Relaxed structures from a DFT study of atomic O adsorbed on Si-terminated CoSi2(111) precovered with 5.4 SiCl per nm²

They can include metastable forms and reference structures, such as a clean host or a free molecule. Learned potentials proposed many of the starting structures, and made any amorphous part.

A slab (Cl6Co36OSi78), relaxed in rev-vdW-DF2 with the first 54 atoms held:
121
Lattice="11.3475 0 0 -5.6737 9.8272 0 0 0 27.5" pbc="T T F"
Si 0 2.184 6
Si 3.783 2.184 6
Si 7.565 2.184 6
Si -1.891 5.46 6
Si 1.891 5.46 6
Si 5.674 5.46 6
Si -3.782 8.735 6
Si 0 8.735 6
Si 3.783 8.735 6
Co 1.891 1.092 6.772
Co 5.674 1.092 6.772
Co 9.456 1.092 6.772
Co 0 4.368 6.772
Co 3.783 4.368 6.772
Co 7.565 4.368 6.772
Co -1.891 7.643 6.772
Co 1.891 7.643 6.772
Co 5.674 7.643 6.772
Si 0 0 7.544
Si 3.783 0 7.544
Si 7.565 0 7.544
Si -1.891 3.276 7.544
Si 1.891 3.276 7.544
Si 5.674 3.276 7.544
Si -3.783 6.552 7.544
Si 0 6.552 7.544
Si 3.783 6.552 7.544
Si 1.891 1.092 9.088
Si 5.674 1.092 9.088
Si 9.456 1.092 9.088
Si 0 4.368 9.088
Si 3.783 4.368 9.088
Si 7.565 4.368 9.088
Si -1.891 7.643 9.088
Si 1.891 7.643 9.088
Si 5.674 7.643 9.088
Co 0 0 9.861
Co 3.783 0 9.861
Co 7.565 0 9.861
Co -1.891 3.276 9.861
Co 1.891 3.276 9.861
Co 5.674 3.276 9.861
Co -3.783 6.552 9.861
Co 0 6.552 9.861
Co 3.783 6.552 9.861
Si 0 2.184 10.633
Si 3.783 2.184 10.633
Si 7.565 2.184 10.633
Si -1.891 5.46 10.633
Si 1.891 5.46 10.633
Si 5.674 5.46 10.633
Si -3.782 8.735 10.633
Si 0 8.735 10.633
Si 3.783 8.735 10.633
Si 7.566 0.001 12.183
Si 11.338 -0.001 12.172
Si 1.888 3.281 12.183
Si 5.678 3.272 12.176
Si 9.454 3.272 12.179
Si -3.779 6.557 12.171
Si -0.002 6.56 12.184
Si 3.79 6.559 12.181
Si -1.889 9.822 12.175
Co 3.78 2.177 12.94
Co -1.893 5.461 12.944
Co 1.894 5.478 12.933
Co 5.687 5.462 12.941
Co -0.003 2.18 12.954
Co 7.567 2.179 12.973
Co -3.785 8.74 12.955
Co 0.002 8.739 12.96
Co 3.779 8.734 12.969
Si 1.888 1.093 13.72
Si 5.669 1.097 13.724
Si 9.456 1.087 13.737
Si 0.007 4.377 13.709
Si 3.781 4.374 13.688
Si 7.568 4.366 13.721
Si -1.898 7.648 13.712
Si 5.672 7.644 13.716
Si 1.883 7.651 13.765
Si 0.001 2.201 15.23
Si 3.753 2.21 15.218
Si 7.555 2.196 15.248
Si -1.893 5.471 15.219
Si 1.902 5.49 15.218
Si 5.679 5.453 15.206
Si -3.807 8.746 15.225
Si -0.003 8.731 15.24
Si 3.766 8.697 15.244
Co 0.011 4.386 16.035
Co 3.766 4.397 15.997
Co 1.877 1.116 16.113
Co 5.636 1.119 16.103
Co 9.457 1.089 16.12
Co 7.57 4.375 16.116
Co 5.644 7.621 16.101
Co -1.908 7.658 16.096
Co 1.823 7.667 16.149
Si 3.802 0.038 16.676
Si 11.302 0.017 16.684
Si -1.801 3.332 16.741
Si 1.894 3.332 16.657
Si 5.566 3.356 16.727
Si -0.048 6.518 16.662
Si 7.553 6.514 16.673
Si 1.855 9.808 16.703
Si 3.816 6.475 16.834
O 2.77 7.164 17.852
Si 1.871 0.362 18.213
Si 6.28 1.495 18.202
Si 8.803 1.46 18.214
Si 7.558 3.63 18.207
Si -2.55 8.025 18.209
Si 6.282 8 18.206
Cl -1.741 7.549 20.038
Cl 5.549 1.037 20.067
Cl 9.517 1.018 20.088
Cl 1.86 1.266 20.06
Cl 7.558 4.49 20.075
Cl 5.54 7.558 20.066

A slab (Cl6Co36OSi78), relaxed in rev-vdW-DF2 with the first 54 atoms held:
121
Lattice="11.3475 0 0 -5.6737 9.8272 0 0 0 27.5" pbc="T T F"
Si 0 2.184 6
Si 3.783 2.184 6
Si 7.565 2.184 6
Si -1.891 5.46 6
Si 1.891 5.46 6
Si 5.674 5.46 6
Si -3.782 8.735 6
Si 0 8.735 6
Si 3.783 8.735 6
Co 1.891 1.092 6.772
Co 5.674 1.092 6.772
Co 9.456 1.092 6.772
Co 0 4.368 6.772
Co 3.783 4.368 6.772
Co 7.565 4.368 6.772
Co -1.891 7.643 6.772
Co 1.891 7.643 6.772
Co 5.674 7.643 6.772
Si 0 0 7.544
Si 3.783 0 7.544
Si 7.565 0 7.544
Si -1.891 3.276 7.544
Si 1.891 3.276 7.544
Si 5.674 3.276 7.544
Si -3.783 6.552 7.544
Si 0 6.552 7.544
Si 3.783 6.552 7.544
Si 1.891 1.092 9.088
Si 5.674 1.092 9.088
Si 9.456 1.092 9.088
Si 0 4.368 9.088
Si 3.783 4.368 9.088
Si 7.565 4.368 9.088
Si -1.891 7.643 9.088
Si 1.891 7.643 9.088
Si 5.674 7.643 9.088
Co 0 0 9.861
Co 3.783 0 9.861
Co 7.565 0 9.861
Co -1.891 3.276 9.861
Co 1.891 3.276 9.861
Co 5.674 3.276 9.861
Co -3.783 6.552 9.861
Co 0 6.552 9.861
Co 3.783 6.552 9.861
Si 0 2.184 10.633
Si 3.783 2.184 10.633
Si 7.565 2.184 10.633
Si -1.891 5.46 10.633
Si 1.891 5.46 10.633
Si 5.674 5.46 10.633
Si -3.782 8.735 10.633
Si 0 8.735 10.633
Si 3.783 8.735 10.633
Si 3.767 0.009 12.183
Si 11.337 0 12.175
Si -1.89 3.275 12.17
Si 1.887 3.285 12.175
Si 5.671 3.28 12.18
Si 0.008 6.547 12.182
Si 3.787 6.549 12.182
Si 7.56 6.552 12.18
Si 1.899 9.822 12.182
Co 7.571 2.182 12.94
Co -1.887 5.456 12.94
Co -0.005 8.738 12.913
Co -0.002 2.185 12.957
Co 3.774 2.199 12.952
Co 1.898 5.463 12.968
Co 5.679 5.457 12.972
Co -3.8 8.736 12.952
Co 3.783 8.727 12.968
Si 1.883 1.097 13.711
Si 5.668 1.093 13.691
Si 9.46 1.089 13.725
Si 0.004 4.366 13.725
Si 3.782 4.373 13.747
Si 7.574 4.363 13.708
Si -1.895 7.648 13.691
Si 5.669 7.641 13.747
Si 1.867 7.657 13.748
Si -0.01 2.19 15.229
Si 3.762 2.197 15.23
Si 7.56 2.173 15.208
Si 5.697 5.447 15.243
Si -1.884 5.47 15.208
Si 1.892 5.498 15.243
Si -3.804 8.747 15.23
Si 3.749 8.716 15.244
Si -0.032 8.754 15.194
Co 5.641 1.104 16.011
Co -1.917 7.667 16.012
Co 1.88 1.099 16.091
Co 9.435 1.074 16.119
Co 7.602 4.347 16.083
Co 0.005 4.396 16.12
Co 1.778 7.709 16.102
Co 3.78 4.41 16.155
Co 5.636 7.624 16.155
Si 7.485 0.067 16.653
Si 5.682 3.189 16.718
Si 1.935 3.31 16.695
Si 9.437 3.288 16.677
Si -3.703 6.588 16.719
Si -0.098 6.587 16.654
Si -1.879 9.821 16.657
Si 5.666 9.773 16.695
Si 3.716 6.59 16.823
O 2.615 7.226 17.838
Si 10.099 1.446 18.222
Si 1.264 1.455 18.205
Si 0.017 3.636 18.224
Si 7.035 4.674 18.188
Si 4.536 4.678 18.256
Si 5.781 6.836 18.257
Cl 2.066 0.992 20.042
Cl 7.809 4.233 20.042
Cl 9.342 0.96 20.068
Cl 3.815 4.205 20.119
Cl 0.064 4.533 20.071
Cl 5.83 7.698 20.12

A slab (Cl6Co36OSi78), relaxed in rev-vdW-DF2 with the first 54 atoms held:
121
Lattice="11.3475 0 0 -5.6737 9.8272 0 0 0 27.5" pbc="T T F"
Si 0 2.184 6
Si 3.783 2.184 6
Si 7.565 2.184 6
Si -1.891 5.46 6
Si 1.891 5.46 6
Si 5.674 5.46 6
Si -3.782 8.735 6
Si 0 8.735 6
Si 3.783 8.735 6
Co 1.891 1.092 6.772
Co 5.674 1.092 6.772
Co 9.456 1.092 6.772
Co 0 4.368 6.772
Co 3.783 4.368 6.772
Co 7.565 4.368 6.772
Co -1.891 7.643 6.772
Co 1.891 7.643 6.772
Co 5.674 7.643 6.772
Si 0 0 7.544
Si 3.783 0 7.544
Si 7.565 0 7.544
Si -1.891 3.276 7.544
Si 1.891 3.276 7.544
Si 5.674 3.276 7.544
Si -3.783 6.552 7.544
Si 0 6.552 7.544
Si 3.783 6.552 7.544
Si 1.891 1.092 9.088
Si 5.674 1.092 9.088
Si 9.456 1.092 9.088
Si 0 4.368 9.088
Si 3.783 4.368 9.088
Si 7.565 4.368 9.088
Si -1.891 7.643 9.088
Si 1.891 7.643 9.088
Si 5.674 7.643 9.088
Co 0 0 9.861
Co 3.783 0 9.861
Co 7.565 0 9.861
Co -1.891 3.276 9.861
Co 1.891 3.276 9.861
Co 5.674 3.276 9.861
Co -3.783 6.552 9.861
Co 0 6.552 9.861
Co 3.783 6.552 9.861
Si 0 2.184 10.633
Si 3.783 2.184 10.633
Si 7.565 2.184 10.633
Si -1.891 5.46 10.633
Si 1.891 5.46 10.633
Si 5.674 5.46 10.633
Si -3.782 8.735 10.633
Si 0 8.735 10.633
Si 3.783 8.735 10.633
Si 7.567 -0.001 12.174
Si -1.883 3.282 12.174
Si 1.894 3.279 12.178
Si 5.68 3.27 12.169
Si -3.777 6.54 12.181
Si 3.779 6.545 12.177
Si 0.004 6.552 12.181
Si -5.663 9.825 12.184
Si -1.879 9.824 12.185
Co 0.004 2.184 12.95
Co 3.79 2.185 12.946
Co 5.672 5.445 12.942
Co -3.764 8.722 12.933
Co 3.784 8.735 12.939
Co 7.572 2.184 12.956
Co -1.888 5.461 12.968
Co 1.89 5.458 12.972
Co 0.007 8.734 12.963
Si 1.894 1.079 13.708
Si 5.677 1.095 13.718
Si 9.456 1.09 13.714
Si -0.006 4.367 13.732
Si 3.779 4.364 13.724
Si 7.563 4.368 13.719
Si 1.897 7.644 13.725
Si 5.68 7.64 13.69
Si -1.882 7.647 13.764
Si -0.004 2.174 15.226
Si 3.774 2.18 15.22
Si 7.566 2.201 15.225
Si -1.936 5.495 15.245
Si 1.886 5.462 15.246
Si 5.644 5.458 15.205
Si -3.778 8.711 15.217
Si -0.019 8.741 15.243
Si 3.801 8.745 15.216
Co 1.878 1.074 16.034
Co 5.69 7.646 16
Co 5.673 1.1 16.103
Co 9.461 1.091 16.106
Co -0.027 4.366 16.114
Co 3.764 4.361 16.121
Co 7.538 4.405 16.104
Co -1.854 7.693 16.148
Co 1.916 7.662 16.106
Si 3.753 0.061 16.665
Si 1.873 3.17 16.741
Si -1.874 3.307 16.686
Si 5.626 3.305 16.676
Si -0.017 6.59 16.705
Si 3.89 6.606 16.729
Si -5.649 9.798 16.653
Si 1.893 9.791 16.68
Si 7.46 6.56 16.837
O -2.765 7.122 17.851
Si 6.318 1.475 18.214
Si 8.82 1.473 18.21
Si 7.546 3.663 18.21
Si 0.613 4.744 18.211
Si 3.116 4.746 18.21
Si 1.915 6.916 18.206
Cl 5.51 1.008 20.046
Cl 9.621 1.034 20.053
Cl 3.866 4.309 20.074
Cl -0.123 4.352 20.088
Cl 7.545 4.525 20.072
Cl 1.89 7.777 20.072

A slab (Cl6Co36Si78), relaxed in rev-vdW-DF2 with the first 54 atoms held:
120
Lattice="11.3475 0 0 -5.6737 9.8272 0 0 0 27.5" pbc="T T F"
Si 0 2.184 6
Si 3.783 2.184 6
Si 7.565 2.184 6
Si -1.891 5.46 6
Si 1.891 5.46 6
Si 5.674 5.46 6
Si -3.782 8.735 6
Si 0 8.735 6
Si 3.783 8.735 6
Co 1.891 1.092 6.772
Co 5.674 1.092 6.772
Co 9.456 1.092 6.772
Co 0 4.368 6.772
Co 3.783 4.368 6.772
Co 7.565 4.368 6.772
Co -1.891 7.643 6.772
Co 1.891 7.643 6.772
Co 5.674 7.643 6.772
Si 0 0 7.544
Si 3.783 0 7.544
Si 7.565 0 7.544
Si -1.891 3.276 7.544
Si 1.891 3.276 7.544
Si 5.674 3.276 7.544
Si -3.783 6.552 7.544
Si 0 6.552 7.544
Si 3.783 6.552 7.544
Si 1.891 1.092 9.088
Si 5.674 1.092 9.088
Si 9.456 1.092 9.088
Si 0 4.368 9.088
Si 3.783 4.368 9.088
Si 7.565 4.368 9.088
Si -1.891 7.643 9.088
Si 1.891 7.643 9.088
Si 5.674 7.643 9.088
Co 0 0 9.861
Co 3.783 0 9.861
Co 7.565 0 9.861
Co -1.891 3.276 9.861
Co 1.891 3.276 9.861
Co 5.674 3.276 9.861
Co -3.783 6.552 9.861
Co 0 6.552 9.861
Co 3.783 6.552 9.861
Si 0 2.184 10.633
Si 3.783 2.184 10.633
Si 7.565 2.184 10.633
Si -1.891 5.46 10.633
Si 1.891 5.46 10.633
Si 5.674 5.46 10.633
Si -3.782 8.735 10.633
Si 0 8.735 10.633
Si 3.783 8.735 10.633
Si 3.791 0.003 12.182
Si 7.568 0 12.174
Si 11.345 0.001 12.182
Si -1.89 3.273 12.174
Si 1.893 3.281 12.18
Si 5.676 3.275 12.171
Si 0.005 6.549 12.178
Si 3.779 6.547 12.18
Si 7.566 6.543 12.183
Co 0 2.186 12.948
Co -3.779 8.733 12.921
Co 3.78 8.734 12.948
Co 3.789 2.189 12.953
Co 7.566 2.183 12.956
Co -1.889 5.45 12.951
Co 1.894 5.458 12.976
Co 5.672 5.451 12.953
Co 0.009 8.738 12.951
Si 1.891 1.089 13.705
Si 5.675 1.095 13.723
Si 9.452 1.094 13.716
Si -0.002 4.366 13.729
Si 3.783 4.367 13.736
Si 7.563 4.366 13.723
Si -1.893 7.645 13.705
Si 1.891 7.646 13.729
Si 5.676 7.645 13.705
Si -0.007 2.17 15.227
Si 3.77 2.172 15.231
Si 7.554 2.19 15.227
Si -1.916 5.477 15.23
Si 5.677 5.476 15.231
Si -3.79 8.74 15.205
Si -0.027 8.748 15.229
Si 3.791 8.747 15.227
Si 1.88 5.466 15.253
Co 1.881 1.085 16.031
Co -1.911 7.655 16.031
Co 5.674 7.656 16.031
Co 5.651 1.093 16.115
Co 9.455 1.092 16.106
Co -0.021 4.366 16.114
Co 3.778 4.371 16.125
Co 7.552 4.387 16.114
Co 1.882 7.661 16.115
Si 1.879 3.181 16.728
Si -1.869 3.301 16.677
Si 5.628 3.302 16.681
Si -3.793 6.607 16.681
Si -0.094 6.605 16.727
Si 3.859 6.61 16.729
Si -5.643 9.809 16.678
Si -1.944 9.808 16.682
Si 1.88 9.795 16.676
Si 6.298 1.466 18.219
Si 8.813 1.462 18.214
Si 7.552 3.641 18.219
Si 0.624 4.744 18.206
Si 3.122 4.75 18.212
Si 1.877 6.914 18.207
Cl 5.511 1.014 20.066
Cl 9.61 1.007 20.057
Cl -0.123 4.323 20.077
Cl 3.864 4.323 20.083
Cl 7.552 4.551 20.065
Cl 1.87 7.773 20.077
